Relaxed surfaces of BeI2 (I41/acd)

Miller indices refer to the conventional cell with roughly a = 11.9 Å, c = 21.0 Å. A slab's termination, or an adsorbate's site, needn't be the most stable one. Unless it was free, the lattice is the bulk crystal's, which may come from another functional.

A (101) slab (16 Be and 32 I atoms), relaxed in r2SCAN+rVV10:
48
Lattice="12.1563 0 0 -6.0782 12.3082 0 0 0 27.0734" pbc="T T F"
I 2.737 3.698 7.112
Be 3.953 1.998 8.119
I -2.967 12.152 8.165
I 0.028 5.904 8.686
I 5.891 2.522 9.258
Be 1.488 4.092 9.257
I -2.697 8.341 9.723
I 0.233 2.118 9.796
Be 1.845 0.363 10.256
Be -1.507 6.409 10.562
I 9.161 4.511 10.796
I 0.721 10.765 10.803
I 6.577 10.778 10.837
I 3.027 4.773 10.969
Be 4.555 2.925 11.308
Be -4.187 8.874 11.547
I 6.316 7.116 11.831
I 3.393 0.919 11.992
I 9.454 0.725 12.469
Be 7.635 5.231 12.54
I -0.227 6.862 12.503
Be 1.813 11.164 12.79
I 6.087 3.396 13.082
I 3.083 9.183 13.495
I -3.083 9.43 13.578
I -0.009 2.909 13.991
Be -1.813 7.449 14.284
Be 10.599 1.075 14.533
I 8.781 5.58 14.604
I 0.227 11.752 14.57
I 2.685 5.386 15.082
I 5.841 11.498 15.242
Be 4.187 9.739 15.527
Be 1.524 3.38 15.765
I 3.051 1.533 16.104
I 5.579 7.835 16.236
I 9.073 1.794 16.277
I -0.721 7.848 16.27
Be 1.507 12.205 16.511
Be 4.233 5.942 16.817
I 5.845 4.187 17.278
I 2.697 10.272 17.35
Be 4.59 2.213 17.817
I 0.188 3.783 17.815
I 6.05 0.401 18.387
I 2.967 6.461 18.909
Be 2.125 4.307 18.955
I 3.341 2.607 19.962

A (100) slab (32 Be and 64 I atoms), relaxed in r2SCAN+rVV10:
96
Lattice="12.1563 0 0 0 21.4055 0 0 0 26.4363" pbc="T T F"
I 11.527 0.057 7.107
I 6.707 10.76 7.107
I 2.72 2.665 7.334
I 9.461 8.006 7.34
I 3.358 13.367 7.334
I 8.773 18.709 7.34
I 12.143 5.317 7.626
I 6.092 16.019 7.626
Be 7.866 9.418 8.56
Be 10.369 20.121 8.56
Be 3.914 1.663 9.039
Be 1.48 4.033 9
Be 10.592 6.68 8.962
Be 2.164 12.366 9.039
Be 4.598 14.736 9
Be 7.642 17.383 8.962
I 5.857 2.675 9.792
I 6.308 7.959 9.789
I 0.221 13.377 9.792
I 11.927 18.662 9.789
I 3.02 5.498 10.149
I 3.058 16.2 10.149
I 9.151 0.12 10.192
I 9.134 5.16 10.16
I 3.03 10.53 10.153
I 9.083 10.823 10.192
I 9.101 15.863 10.16
I 3.048 21.233 10.153
I 0.23 2.631 10.489
I 11.906 8.023 10.486
I 5.848 13.333 10.489
I 6.328 18.726 10.486
Be 7.596 6.652 11.293
Be 10.639 17.354 11.293
Be 4.539 4.062 11.354
Be 1.539 14.764 11.354
Be 1.831 1.312 11.716
Be 10.252 9.363 11.66
Be 4.247 12.015 11.716
Be 7.983 20.066 11.66
I 6.081 5.321 12.693
I 12.154 16.024 12.693
I 3.377 2.668 12.959
I 8.784 7.965 12.963
I 2.701 13.37 12.959
I 9.45 18.668 12.963
I 5.556 10.658 13.207
I 11.634 10.658 13.229
I 0.522 21.361 13.207
I 6.6 21.361 13.229
I 9.455 2.668 13.477
I 2.706 7.965 13.473
I 8.779 13.37 13.477
I 3.372 18.668 13.473
I 0.003 5.321 13.744
I 6.076 16.024 13.744
Be 7.91 1.312 14.721
Be 10.325 12.015 14.721
Be 4.174 9.363 14.776
Be 1.905 20.066 14.776
Be 10.617 4.062 15.082
Be 1.518 6.652 15.143
Be 7.617 14.764 15.082
Be 4.56 17.354 15.143
I 6.308 2.631 15.947
I 11.926 13.333 15.947
I 5.828 8.023 15.951
I 0.25 18.726 15.951
I 3.073 0.12 16.245
I 3.005 10.823 16.245
I 3.056 5.16 16.276
I 9.098 5.498 16.288
I 9.108 10.53 16.284
I 3.023 15.863 16.276
I 9.136 16.2 16.288
I 9.126 21.233 16.284
I 11.936 2.675 16.644
I 0.23 7.959 16.647
I 6.299 13.377 16.644
I 5.848 18.662 16.647
Be 9.992 1.663 17.397
Be 7.558 4.033 17.436
Be 8.242 12.366 17.397
Be 10.676 14.736 17.436
Be 4.514 6.68 17.474
Be 1.564 17.383 17.474
Be 1.787 9.418 17.876
Be 4.291 20.121 17.876
I 6.065 5.317 18.81
I 0.014 16.019 18.81
I 8.799 2.665 19.103
I 3.383 8.006 19.097
I 9.436 13.367 19.103
I 2.695 18.709 19.097
I 5.449 0.057 19.33
I 0.629 10.76 19.33

A (112) slab (32 Be and 64 I atoms), relaxed in r2SCAN+rVV10:
96
Lattice="13.7272 0 0 0 17.1916 0 0 0 25.6316" pbc="T T F"
I 7.213 2.563 7.379
I 0.349 14.629 7.379
I 3.604 0.346 7.713
I 0.027 2.137 7.682
I 10.438 4.707 7.699
I 6.834 6.447 7.69
I 13.698 10.745 7.69
I 3.574 12.485 7.699
I 6.891 15.054 7.682
I 10.468 16.846 7.713
Be 2.343 2.281 7.751
Be 9.207 14.91 7.751
I 13.595 6.816 8.041
I 3.261 8.528 8.041
I 10.125 8.664 8.041
I 6.732 10.376 8.041
I 3.348 4.329 8.094
I 10.211 12.862 8.094
Be 8.091 4.452 8.367
Be 1.228 12.74 8.367
Be 11.279 6.675 8.779
Be 7.837 8.322 8.775
Be 0.973 8.869 8.775
Be 4.415 10.516 8.779
Be 13.695 1.902 10.148
Be 6.832 15.29 10.148
Be 3.431 0.223 10.159
Be 10.294 16.968 10.159
Be 3.145 4.064 10.554
Be 10.008 13.127 10.554
I 7.988 0.08 10.831
I 7.962 4.241 10.822
I 1.098 12.951 10.822
I 1.124 17.112 10.831
I 11.391 1.812 10.869
I 4.527 15.379 10.869
I 4.424 2.133 11.238
I 0.821 3.914 11.174
I 11.267 6.465 11.198
I 7.699 8.214 11.187
I 0.836 8.977 11.187
I 4.403 10.727 11.198
I 7.685 13.277 11.174
I 11.288 15.059 11.238
I 4.075 6.091 11.427
I 10.938 11.101 11.427
Be 8.93 6.204 11.755
Be 2.066 10.988 11.755
Be 3.858 6.204 13.877
Be 10.722 10.988 13.877
I 8.713 6.091 14.205
I 1.849 11.101 14.205
I 8.364 2.133 14.394
I 1.521 6.465 14.433
I 5.088 8.214 14.445
I 11.952 8.977 14.445
I 8.385 10.727 14.433
I 1.5 15.059 14.394
I 11.967 3.914 14.458
I 5.103 13.277 14.458
I 4.8 0.08 14.8
I 1.397 1.812 14.763
I 4.826 4.241 14.81
I 11.689 12.951 14.81
I 8.26 15.379 14.763
I 11.664 17.112 14.8
Be 9.643 4.064 15.077
Be 2.779 13.127 15.077
Be 9.357 0.223 15.472
Be 12.82 1.902 15.484
Be 5.956 15.29 15.484
Be 2.493 16.968 15.472
Be 1.509 6.675 16.853
Be 4.951 8.322 16.856
Be 11.814 8.869 16.856
Be 8.373 10.516 16.853
Be 4.696 4.452 17.264
Be 11.56 12.74 17.264
I 9.44 4.329 17.538
I 2.576 12.862 17.538
I 12.919 6.816 17.59
I 9.526 8.528 17.59
I 2.663 8.664 17.59
I 6.056 10.376 17.59
I 9.183 0.346 17.918
I 12.761 2.137 17.95
Be 10.445 2.281 17.881
I 2.35 4.707 17.933
I 5.954 6.447 17.941
I 12.817 10.745 17.941
I 9.213 12.485 17.933
Be 3.581 14.91 17.881
I 5.897 15.054 17.95
I 2.32 16.846 17.918
I 5.575 2.563 18.252
I 12.438 14.629 18.252

A (213) slab (48 Be and 96 I atoms), relaxed in r2SCAN+rVV10:
144
Lattice="13.7272 0 0 5.3826 26.6441 0 0 0 30.373" pbc="T T F"
I 7.467 5.788 7.149
I 3.843 7.456 7.579
I 10.653 7.736 8.031
Be 5.407 5.872 8.217
I 14.03 9.412 8.437
I 7.153 9.55 8.43
I 10.738 11.642 8.628
Be 8.375 7.496 8.741
I 3.759 11.214 8.859
Be 4.875 9.101 9.136
I 14.332 13.339 9.058
Be 11.757 9.573 9.256
I 11.104 15.49 9.266
Be 15.151 11.165 9.646
I 7.252 13.61 9.551
Be 6.24 15.679 9.721
I 3.925 15.827 9.685
Be 11.984 13.423 9.781
I 5.021 4.529 10.047
I 7.5 17.563 10.158
I 14.365 18.229 10.328
I 4.242 20.469 10.549
I 10.791 19.981 10.735
Be 13.107 20.1 10.841
I 8.307 6.65 10.98
I 14.718 6.155 11.083
I 4.704 8.327 11.385
I 7.472 22.465 11.383
Be 5.978 6.271 11.529
I 11.604 9.091 11.6
I 14.115 21.999 11.676
I 17.602 24.163 11.811
I 15.168 10.793 12.03
Be 7.045 13.257 12.005
Be 5.124 22.063 11.967
Be 3.863 15.452 12.138
I 11.857 13.032 12.205
I 10.627 24.437 12.204
I 7.97 11.079 12.347
Be 12.828 10.898 12.64
I 4.719 13.249 12.633
Be 7.327 17.081 12.562
I 14.031 26.089 12.638
Be 14.19 17.508 12.67
I 7.173 26.225 12.702
I 5.348 1.67 12.918
I 15.286 15.358 12.854
Be 8.317 24.118 12.907
I 12.128 1.249 13.12
I 8.32 14.964 13.139
Be 10.729 19.146 13.068
I 11.881 17.053 13.241
I 8.962 3.348 13.328
I 5.018 17.208 13.282
Be 18.606 25.731 13.32
Be 14.595 5.825 13.362
Be 11.759 26.196 13.481
I 8.424 18.881 13.745
I 5.73 5.535 13.78
Be 9.825 1.148 13.901
I 1.836 3.641 13.893
Be 13.91 21.136 13.993
Be 6.691 3.292 14.118
I 12.263 5.872 14.115
I 15.184 19.09 14.185
I 4.998 21.244 14.294
I 2.112 7.581 14.567
I 11.583 20.844 14.553
I 8.983 8.273 14.743
Be 7.754 10.353 14.704
I 12.609 10.4 15.035
I 5.417 9.976 15.171
I 8.31 23.302 15.202
I 14.845 22.878 15.338
I 18.472 25.004 15.63
Be 5.973 22.924 15.669
I 15.871 12.433 15.82
I 11.615 25.697 15.807
I 8.73 12.033 16.079
I 12.271 14.188 16.188
I 9.809 0.762 16.258
Be 1.654 3.341 16.255
Be 13.545 12.142 16.38
I 6.509 2.993 16.48
Be 12.247 5.486 16.472
I 2.615 1.098 16.593
I 5.304 14.397 16.628
Be 1.968 7.082 16.892
Be 7.477 0.808 17.011
I 13.109 3.286 17.045
Be 8.848 7.547 17.053
I 8.709 16.07 17.091
I 15.573 16.225 17.132
I 5.407 18.314 17.234
I 9.944 5.384 17.253
Be 2.998 14.132 17.305
I 2.996 4.964 17.455
Be 5.411 9.16 17.466
I 12.168 17.92 17.519
I 6.555 7.053 17.671
I 13.424 7.189 17.735
Be 13.264 15.77 17.704
I 9.008 20.029 17.74
Be 14.627 22.379 17.733
Be 6.4 16.197 17.811
I 5.757 22.199 18.026
I 3.1 8.841 18.169
Be 9.864 17.826 18.235
I 15.598 20.246 18.168
I 12.287 22.485 18.343
Be 8.603 11.215 18.406
Be 6.683 20.02 18.368
I 9.852 9.114 18.562
I 13.34 11.279 18.697
Be 2.367 0.362 18.844
I 15.851 24.187 18.773
I 6.256 10.813 18.99
I 9.023 24.951 18.988
I 7.354 0.478 19.29
I 5.42 26.628 19.393
Be 14.347 13.178 19.532
I 2.936 13.297 19.638
I 9.485 12.809 19.824
I 13.089 15.049 20.045
I 6.227 15.714 20.215
I 3.324 2.105 20.326
Be 15.471 19.855 20.592
I 9.802 17.451 20.688
Be 7.487 17.599 20.652
Be 12.304 22.113 20.727
I 6.475 19.668 20.822
I 16.35 17.788 21.107
Be 15.698 23.704 21.117
Be 8.852 24.177 21.237
I 13.123 19.939 21.315
I 9.968 22.063 21.514
Be 5.352 25.782 21.632
I 16.717 21.636 21.745
I 6.574 23.728 21.943
I 13.425 23.866 21.936
Be 2.937 0.762 22.156
I 16.802 25.542 22.342
I 9.884 25.822 22.794
I 0.877 0.845 23.224

A (102) slab (48 Be and 96 I atoms), relaxed in r2SCAN+rVV10:
144
Lattice="12.1563 0 0 0 32.3929 0 0 0 26.5586" pbc="T T F"
I 3.179 5.933 7.084
I 2.983 13.922 7.135
I 2.899 22.129 7.084
I 3.095 30.118 7.135
I 3.452 1.695 7.295
I 2.626 17.892 7.295
I 3.392 9.912 7.409
I 2.686 26.108 7.409
Be 3.86 15.985 7.736
Be 2.218 32.181 7.736
Be 4.21 7.802 7.93
Be 1.868 23.998 7.93
I 0.098 4.106 8.692
I 5.981 20.303 8.692
Be 1.499 5.876 9.019
I 0.271 7.985 8.996
I 5.809 16.084 8.958
Be 4.579 22.073 9.019
I 5.807 24.181 8.996
I 0.269 32.281 8.958
Be 1.819 9.777 9.322
I 0.439 11.775 9.29
I 6.738 11.86 9.316
Be 1.77 13.783 9.311
Be 4.259 25.973 9.322
I 5.639 27.971 9.29
I 11.497 28.057 9.316
Be 4.308 29.979 9.311
I 6.156 3.321 9.443
I 0.153 15.577 9.431
I 12.079 19.517 9.443
I 5.925 31.773 9.431
Be 4.666 1.435 9.462
I 5.911 7.622 9.484
Be 1.413 17.631 9.462
I 0.167 23.819 9.484
I 9.193 1.404 11.019
Be 4.502 15.881 11.042
I 9.041 17.6 11.019
Be 1.576 32.077 11.042
I 2.804 5.658 11.077
I 3.327 13.76 11.122
I 3.274 21.854 11.077
I 2.751 29.956 11.122
I 3.097 1.546 11.284
I 8.865 5.357 11.284
Be 4.233 7.549 11.319
I 9.139 9.497 11.273
Be 7.887 11.6 11.298
I 2.981 17.743 11.284
I 9.369 21.554 11.284
Be 1.846 23.745 11.319
I 9.095 25.694 11.273
Be 10.347 27.797 11.298
Be 7.679 3.251 11.391
I 3.043 9.649 11.393
Be 10.555 19.447 11.391
I 3.036 25.845 11.393
I 9.44 13.476 11.582
I 8.794 29.673 11.582
Be 10.653 1.499 12.946
I 6.036 15.782 12.877
Be 7.581 17.695 12.946
I 0.042 31.978 12.877
I 11.969 3.506 12.981
I 6.265 19.703 12.981
Be 10.327 5.285 13.216
I 6.336 11.573 13.21
Be 7.908 21.482 13.216
I 11.898 27.77 13.21
I 6.336 3.031 13.348
I 5.625 7.302 13.279
I 11.693 7.302 13.279
Be 10.327 9.319 13.343
I 11.898 19.227 13.348
I 0.453 23.498 13.279
I 6.542 23.498 13.279
Be 7.908 25.515 13.343
I 11.969 11.098 13.578
Be 10.653 13.105 13.612
I 6.265 27.294 13.578
Be 7.581 29.301 13.612
I 0.042 15.019 13.682
I 6.036 31.215 13.682
I 9.44 1.128 14.977
I 8.794 17.324 14.977
I 3.043 4.955 15.166
Be 4.233 7.055 15.24
Be 7.679 11.353 15.167
I 3.036 21.152 15.166
Be 1.846 23.252 15.24
Be 10.555 27.55 15.167
Be 7.887 3.004 15.26
I 9.139 5.107 15.286
I 8.865 9.247 15.275
I 3.097 13.058 15.274
Be 10.347 19.2 15.26
I 9.095 21.303 15.286
I 9.369 25.443 15.275
I 2.981 29.254 15.274
I 3.327 0.844 15.437
I 2.751 17.04 15.437
I 2.804 8.946 15.481
I 9.193 13.2 15.54
Be 1.576 14.92 15.517
I 3.274 25.143 15.481
I 9.041 29.397 15.54
Be 4.502 31.116 15.517
I 5.911 6.982 17.075
I 6.156 11.283 17.115
Be 4.666 13.169 17.096
I 5.925 15.224 17.127
I 0.167 23.178 17.075
I 12.079 27.48 17.115
Be 1.413 29.366 17.096
I 0.153 31.42 17.127
Be 1.77 0.821 17.248
I 6.738 2.743 17.242
Be 1.819 4.827 17.236
Be 4.308 17.018 17.248
I 11.497 18.94 17.242
Be 4.259 21.024 17.236
I 0.439 2.829 17.268
I 5.639 19.025 17.268
Be 1.499 8.728 17.54
Be 4.579 24.924 17.54
I 0.271 6.619 17.562
I 0.269 14.716 17.601
I 5.807 22.816 17.562
I 5.809 30.912 17.601
I 0.098 10.498 17.867
I 5.981 26.694 17.867
Be 4.21 6.802 18.629
Be 1.868 22.999 18.629
Be 2.218 14.815 18.822
Be 3.86 31.012 18.822
I 3.392 4.692 19.15
I 2.686 20.889 19.15
I 3.452 12.909 19.264
I 2.626 29.105 19.264
I 2.983 0.682 19.424
I 3.095 16.879 19.424
I 3.179 8.671 19.475
I 2.899 24.868 19.475

A (110) slab (32 Be and 64 I atoms), relaxed in r2SCAN+rVV10:
96
Lattice="13.7272 0 0 -2.9621 13.4038 0 0 0 31.5959" pbc="T T F"
I 11.911 1.91 7.073
I 5.718 11.494 7.073
I 0.682 4.999 7.539
I 3.22 8.404 7.539
Be 12.334 4.002 7.897
Be 5.295 9.402 7.897
I 7.827 1.454 8.863
I 9.802 11.95 8.863
Be 12.906 0.808 9.136
Be 4.723 12.595 9.136
I 1.52 1.536 9.329
I 10.81 5.075 9.285
I 6.818 8.329 9.285
I 2.382 11.868 9.329
Be 1.582 3.896 9.608
Be 2.32 9.508 9.608
I 3.859 4.707 9.685
I 0.043 8.697 9.685
I 11.626 1.581 11.074
I 6.003 11.823 11.074
Be 11.809 3.935 11.271
Be 5.82 9.469 11.271
I 7.239 4.728 11.418
I 10.389 8.676 11.418
I 0.373 4.715 11.52
I 3.529 8.689 11.52
Be 4.96 3.996 11.751
Be -1.058 9.408 11.751
I 4.762 1.616 11.914
I -0.86 11.788 11.914
I 10.697 4.737 13.259
I 6.932 8.667 13.259
Be 8.381 3.973 13.395
Be 9.248 9.431 13.395
I 3.941 5.135 13.624
I -0.04 8.268 13.624
I 8.343 1.581 13.655
I 9.286 11.823 13.655
Be 6.005 1.038 13.902
Be -2.104 12.366 13.902
I 1.106 1.379 14.033
I 2.796 12.024 14.033
I 7.537 5.071 15.386
I 10.091 8.333 15.386
Be 5.232 4.395 15.531
Be -1.331 9.009 15.531
I 0.369 4.695 15.727
I 3.533 8.709 15.727
I 5.014 2.007 15.869
I -1.112 11.397 15.869
Be 0.15 2.307 16.065
Be 3.751 11.097 16.065
I 11.572 1.631 16.209
I 6.056 11.773 16.209
I 4.277 5.322 17.562
I -0.375 8.081 17.562
Be -0.623 5.664 17.694
Be 4.524 7.74 17.694
I 10.767 5.121 17.941
I 6.862 8.283 17.941
I 1.442 1.567 17.972
I 2.46 11.837 17.972
Be 10.729 2.729 18.201
Be 6.9 10.675 18.201
I 8.413 1.965 18.337
I 9.216 11.439 18.337
I 0.621 5.086 19.682
I 3.281 8.318 19.682
Be 0.423 2.706 19.845
Be 3.479 10.698 19.845
I 5.01 1.987 20.076
I -1.108 11.417 20.076
I 11.87 1.974 20.178
I 5.758 11.43 20.178
Be 7.301 2.767 20.325
Be 10.328 10.637 20.325
I 7.484 5.121 20.522
I 10.145 8.283 20.522
I 1.524 1.995 21.911
I 2.378 11.409 21.911
Be 3.801 2.806 21.988
Be 0.101 10.598 21.988
I 8.299 1.627 22.311
I 3.863 5.166 22.266
I 0.039 8.238 22.266
I 9.329 11.777 22.311
Be 6.204 5.893 22.46
Be 11.425 7.51 22.46
I 11.283 5.248 22.733
I 6.346 8.156 22.733
Be 6.776 2.7 23.699
Be 10.853 10.704 23.699
I 4.701 1.703 24.057
I -0.799 11.701 24.057
I 7.199 4.792 24.523
I 10.43 8.612 24.523

A (111) slab (48 Be and 96 I atoms), relaxed in r2SCAN+rVV10 with the first 64 atoms held:
144
Lattice="17.1916 0 0 -8.5958 23.0669 0 0 0 28.7773" pbc="T T F"
I 0.062 22.024 11.753
I 4.236 22.056 11.766
Be 6.686 0.279 12.136
Be 4.045 6.051 12.123
I -1.785 7.504 12.057
I -6.083 19.038 12.057
I -2.149 18.76 12.338
I 6.447 18.76 12.338
I 2.149 7.51 12.451
I 10.745 7.51 12.451
Be 1.91 2.924 12.653
I 6.083 7.233 12.732
I 1.785 18.766 12.732
Be -4.045 20.219 12.666
I -0.062 4.246 13.036
I 12.956 4.214 13.023
Be 10.984 14.269 13.123
Be -0.253 20.041 13.11
I 8.986 15.625 13.328
I 3.908 15.657 13.34
I 3.908 4.046 13.443
I 8.986 4.077 13.456
Be 10.984 5.433 13.661
I -0.062 15.457 13.747
Be 8.343 22.728 13.674
I -4.236 15.489 13.76
I 1.785 0.937 14.051
I 6.083 12.47 14.051
Be 1.91 16.778 14.13
Be 4.551 22.55 14.117
I 2.149 12.193 14.332
I 10.745 12.193 14.332
I 6.447 0.942 14.446
I 15.043 0.942 14.446
Be 6.686 19.424 14.647
I 11.109 0.665 14.727
I -1.785 12.199 14.727
Be 4.045 13.652 14.66
I -4.36 20.713 15.018
I 8.658 20.745 15.03
Be 6.208 7.702 15.117
Be 0.253 13.474 15.104
I 8.206 9.058 15.322
I 13.284 9.089 15.334
I 4.688 20.545 15.437
I -0.39 20.577 15.45
I 0.062 8.889 15.741
Be 8.849 16.161 15.668
Be -2.388 21.933 15.655
I 4.236 8.921 15.754
I 11.109 5.902 16.045
I 6.811 17.436 16.045
Be -1.91 10.211 16.124
Be -4.551 15.983 16.111
I 6.447 5.625 16.326
I 15.043 5.625 16.326
I -6.447 17.442 16.44
I 2.149 17.442 16.44
Be 10.506 12.856 16.641
I 1.785 5.631 16.721
Be 13.147 7.084 16.654
I -2.513 17.164 16.721
I 4.36 14.146 17.012
I 8.534 14.178 17.024
I 4.632 12.283 7.29
I -0.344 12.355 7.319
Be -2.234 11.132 7.717
I 8.603 12.089 7.714
I -4.315 12.171 7.744
I 2.551 9.038 7.924
I 6.431 8.818 8.336
I -2.119 8.888 8.325
Be 6.53 12.881 8.42
I 10.375 8.835 8.74
Be 4.398 10.166 8.66
Be 8.32 10.035 9.128
I 0.345 5.708 9.312
I 12.491 5.715 9.328
Be 2.27 4.503 9.694
I 4.33 5.554 9.727
I 8.537 5.517 9.752
Be -0.129 12.953 9.779
I 14.621 2.514 9.93
I 1.724 14.266 10.016
Be 10.53 6.816 10.137
Be -4.037 12.697 10.188
I 2.137 2.266 10.293
I 10.744 2.255 10.339
I 6.419 14.084 10.406
I -2.164 14.135 10.464
Be 12.743 3.646 10.642
I 6.821 2.273 10.74
Be -1.861 9.535 10.716
I 11.084 13.804 10.718
I 0.082 10.85 11.035
I 4.2 10.803 11.012
Be 8.876 3.525 11.107
I -3.87 22.234 11.315
I 8.215 22.19 11.282
I -3.903 10.63 11.43
I 8.19 10.661 11.445
Be 0.235 6.249 11.716
Be 6.154 11.961 11.689
Be 6.294 20.993 11.711
Be 11.037 1.174 17.088
Be -0.235 6.886 17.061
Be 2.302 15.209 17.066
I 3.903 2.505 17.347
I 9.001 2.474 17.332
I -4.726 13.968 17.462
I 0.381 14.012 17.495
I -0.082 2.285 17.742
Be 8.316 9.61 17.67
I 12.992 2.332 17.766
I 10.37 10.862 18.037
Be 1.861 3.6 18.062
Be 4.448 9.489 18.135
I -2.488 22.398 18.059
I -6.432 22.067 18.313
I 6.448 10.88 18.438
I 2.177 22.118 18.372
I -2.137 10.869 18.484
Be 4.037 0.438 18.589
Be 6.662 6.319 18.641
I 2.571 10.621 18.847
I 6.872 21.936 18.762
Be 0.129 0.182 18.998
I 8.655 7.618 19.026
I 12.861 7.581 19.05
Be -2.27 8.632 19.084
I 4.7 7.42 19.449
I -0.345 7.427 19.465
Be 8.872 3.1 19.649
I 6.817 4.3 20.038
Be 12.793 2.969 20.117
Be 10.661 0.254 20.357
I 10.761 4.317 20.441
I 2.119 4.247 20.452
I 14.641 4.097 20.853
I 4.315 0.964 21.033
I 8.588 1.046 21.063
Be 2.234 2.003 21.06
I 0.344 0.78 21.458
I 12.56 0.852 21.487

A (211) slab (32 Be and 64 I atoms), relaxed in r2SCAN+rVV10 with the first 38 atoms held:
96
Lattice="13.7272 0 0 -2.4205 21.8662 0 0 0 28.0998" pbc="T T F"
I 12.61 0.292 11.639
I 10.662 7.438 11.893
I 9.246 18.428 12.409
I 9.571 3.689 12.695
I 1.735 14.798 12.77
Be 2.215 20.883 12.76
I 0.928 10.903 13.018
I 2.599 3.895 13.179
I 8.252 14.828 13.179
Be -0.603 15.213 13.208
Be 9.079 20.684 13.225
I 6.787 21.472 13.219
I -0.077 21.423 13.333
Be 0.291 4.643 13.363
Be 12.353 11.474 13.411
I 7.509 11.098 13.458
I 6.771 7.262 13.827
Be 8.008 17.1 14.014
I 5.67 17.703 14.012
I 0.254 6.946 14.087
Be 11.643 7.549 14.085
I -0.847 17.387 14.273
I 12.143 13.552 14.642
Be 7.298 13.175 14.689
Be 5.634 20.007 14.737
I 6.001 3.226 14.767
I 12.865 3.177 14.881
Be 10.573 3.965 14.875
Be 6.527 9.436 14.892
I 11.399 9.821 14.921
I 3.325 20.755 14.921
I 4.996 13.747 15.082
Be 3.709 3.766 15.34
I 4.189 9.851 15.33
I 10.08 20.96 15.405
I 10.405 6.221 15.691
I 8.99 17.211 16.207
I 9.462 2.492 16.461
I 6.286 6.15 7.132
I 5.342 2.515 7.934
I 3.76 9.174 7.9
I 2.148 20.667 8.185
Be 5.721 8.066 8.313
I 1.359 16.856 8.507
I 2.711 5.366 8.735
Be 5.012 4.76 8.756
I 9.964 4.89 9.017
Be 4.337 0.834 9.4
I 0.69 12.748 9.449
Be 2.472 7.688 9.491
I 0.292 8.345 9.513
Be 1.204 18.879 9.56
I 2.026 1.428 9.806
I 7.079 8.691 10.105
I -1.17 19.391 10.071
Be -1.256 13.234 10.524
I 6.046 4.935 10.934
I 13.189 4.427 11.14
Be 10.844 5.125 11.112
I 11.906 15.431 11.088
I 4.154 12.19 11.172
Be -1.212 21.487 11.178
I 11.068 11.543 11.318
I 5.612 0.829 11.481
Be 5.752 7.234 11.595
Be 1.958 12.632 11.63
I 3.496 7.928 11.721
I 2.44 18.778 11.7
Be 8.55 19.477 16.302
Be 3.958 12.015 16.433
I 2.445 16.715 16.383
Be 0.177 17.389 16.438
I 3.478 5.932 16.474
I 2.717 1.99 16.682
Be 7.177 3.084 16.826
I 8.609 13.109 16.789
I 7.772 9.228 17.035
I 1.79 12.461 17.001
I 6.499 20.208 17.057
I -0.127 19.704 17.181
Be 7.211 11.422 17.581
I 7.113 5.263 18.035
I -1.132 15.901 17.972
Be 4.807 5.146 18.184
I 6.336 1.36 18.331
I 5.63 16.301 18.643
Be 3.435 16.932 18.59
Be 4.015 1.861 18.681
I 5.264 11.882 18.671
Be 0.908 19.859 19.331
I 3.202 19.264 19.395
Be 0.192 16.55 19.76
I 3.833 4.004 19.962
I 3.025 0.257 20.206
I 2.153 15.472 20.225
I -0.397 18.476 20.951
